Relaxed structures: Fm-3m Al(110) on Pmc21 ScAlN2(110) [wurtzite (10-10)]

3 cells of Al(110) on 1 of ScAlN2(110), with [1-1-2] along [001]; the film is strained by +1.3% and −1.5% in the plane and +0.4% along its normal. The learned potential PET-MAD placed the film on the substrate, for up to three pairs of terminations. DFT then relaxed up to 6 Å on each side of the interface, with the rest of the substrate held and the rest of the film rigid, and the same atoms of each slab alone.

The interface (41 Al, 28 N and 14 Sc atoms), relaxed in r2SCAN+rVV10:
83
Lattice="4.9339 0 0 0 6.7844 0 0 0 44.8" pbc="T T F"
Sc 2.516 4.677 6.578
N 4.404 1.122 6.695
N 4.497 4.73 6.737
Al 2.668 1.223 7.059
Al 0.035 6.357 7.544
N 1.935 6.409 7.511
Sc 4.923 2.88 7.568
N 2.164 2.896 7.672
Sc 2.455 6.293 9.538
N 4.607 6.376 9.506
N 4.436 2.754 9.596
Al 2.566 2.873 9.59
N 1.969 1.298 10.4
Al 0.078 1.21 10.47
Sc 4.924 4.517 10.513
N 2.157 4.477 10.557
Sc 2.464 1.184 12.398
N 4.626 1.225 12.374
Al 2.559 4.495 12.443
N 4.437 4.391 12.501
N 1.97 2.951 13.31
Al 0.092 2.847 13.369
N 2.159 6.117 13.437
Sc 4.931 6.158 13.414
Sc 2.464 2.81 15.294
N 4.626 2.852 15.271
Al 2.559 6.121 15.34
N 4.437 6.018 15.398
N 1.97 4.577 16.207
N 2.159 0.959 16.334
Sc 4.931 1 16.31
Al 0.092 4.473 16.265
Al 2.559 0.963 18.236
Sc 2.464 4.436 18.191
N 4.626 4.478 18.167
N 4.437 0.86 18.294
N 1.97 6.203 19.103
N 2.159 2.585 19.23
Sc 4.931 2.627 19.207
Al 0.092 6.1 19.161
N 4.617 6.105 21.04
Al 2.553 2.593 21.135
Sc 2.456 6.082 21.096
N 4.44 2.511 21.191
Al 0.093 0.933 22.013
N 1.977 1.057 22.035
N 2.134 4.218 22.109
Sc 4.912 4.287 22.102
N 4.602 0.887 23.865
Al 2.516 4.245 24.004
Sc 2.434 0.954 24.062
N 4.385 4.157 24.096
Al 0.002 2.515 24.752
N 2.134 5.853 24.936
N 1.853 2.771 24.968
Sc 4.915 5.921 25.108
Al 1.509 3.175 26.799
Al 2.522 5.802 26.831
Al 4.299 1.292 27.164
Al 0.205 5.652 28.2
Al 3.547 3.548 28.408
Al 1.857 1.133 28.463
Al 1.036 3.474 29.8
Al 2.688 5.719 29.842
Al 4.338 1.186 29.855
Al 3.499 3.454 31.249
Al 0.235 5.726 31.228
Al 1.862 1.213 31.255
Al 4.337 1.207 32.672
Al 1.048 3.469 32.672
Al 2.692 5.73 32.672
Al 1.87 1.206 34.112
Al 3.515 3.468 34.112
Al 0.226 5.729 34.112
Al 4.337 1.206 35.484
Al 1.048 3.467 35.484
Al 2.693 5.728 35.484
Al 1.865 1.199 36.96
Al 3.509 3.46 36.96
Al 0.22 5.722 36.96
Al 4.33 1.199 38.281
Al 1.041 3.46 38.281
Al 2.685 5.722 38.281

The slab of Pmc21 ScAlN2(110) [wurtzite (10-10)] alone (14 Al, 28 N and 14 Sc atoms), relaxed in r2SCAN+rVV10:
56
Lattice="4.9339 0 0 0 6.7844 0 0 0 32" pbc="T T F"
Sc 2.516 4.677 6.776
N 4.404 1.122 6.893
N 4.497 4.73 6.935
Al 2.668 1.223 7.258
Al 0.035 6.357 7.742
N 1.935 6.409 7.709
Sc 4.923 2.88 7.766
N 2.164 2.896 7.871
Sc 2.455 6.293 9.736
N 4.607 6.376 9.705
N 4.436 2.754 9.794
Al 2.566 2.873 9.788
N 1.969 1.298 10.599
Al 0.078 1.21 10.668
Sc 4.924 4.517 10.711
N 2.157 4.477 10.756
Sc 2.464 1.184 12.596
N 4.626 1.225 12.573
Al 2.559 4.495 12.642
N 4.437 4.391 12.7
N 1.97 2.951 13.509
Al 0.092 2.847 13.567
N 2.159 6.117 13.636
Sc 4.931 6.158 13.612
Sc 2.464 2.81 15.492
N 4.626 2.852 15.469
Al 2.559 6.121 15.538
N 4.437 6.018 15.596
N 1.97 4.577 16.405
N 2.159 0.959 16.532
Sc 4.931 1 16.509
Al 0.092 4.473 16.463
Al 2.559 0.963 18.434
Sc 2.464 4.436 18.389
N 4.626 4.478 18.366
N 4.437 0.86 18.492
N 1.97 6.203 19.302
N 2.159 2.585 19.428
Sc 4.931 2.627 19.405
Al 0.092 6.1 19.36
N 4.618 6.115 21.246
Al 2.55 2.598 21.334
Sc 2.452 6.075 21.297
N 4.442 2.512 21.402
Al 0.101 0.935 22.213
N 1.971 1.054 22.201
N 2.137 4.215 22.294
Sc 4.922 4.303 22.276
N 4.618 0.907 24.129
Sc 2.453 0.919 24.23
Al 2.505 4.229 24.253
N 4.4 4.183 24.298
Al 0.196 2.58 24.746
N 2.02 5.854 25.043
N 1.933 2.68 25.097
Sc 0.054 5.916 25.22

The strained slab of Fm-3m Al(110) alone (27 Al atoms), relaxed in r2SCAN+rVV10:
27
Lattice="4.9339 0 0 0 6.7844 0 0 0 25.6" pbc="T T F"
Al 4.318 1.217 7.125
Al 1.029 3.478 7.125
Al 2.673 5.74 7.125
Al 1.851 1.217 8.473
Al 3.496 3.478 8.473
Al 0.206 5.74 8.473
Al 4.319 1.218 9.943
Al 1.029 3.479 9.943
Al 2.674 5.74 9.943
Al 1.853 1.218 11.34
Al 3.497 3.48 11.34
Al 0.208 5.741 11.34
Al 4.321 1.22 12.791
Al 1.032 3.481 12.791
Al 2.676 5.743 12.791
Al 1.854 1.219 14.232
Al 3.499 3.481 14.232
Al 0.209 5.742 14.232
Al 4.321 1.218 15.603
Al 1.032 3.48 15.603
Al 2.676 5.741 15.603
Al 1.848 1.211 17.079
Al 3.493 3.473 17.079
Al 0.204 5.734 17.079
Al 4.314 1.212 18.4
Al 1.024 3.473 18.4
Al 2.669 5.735 18.4
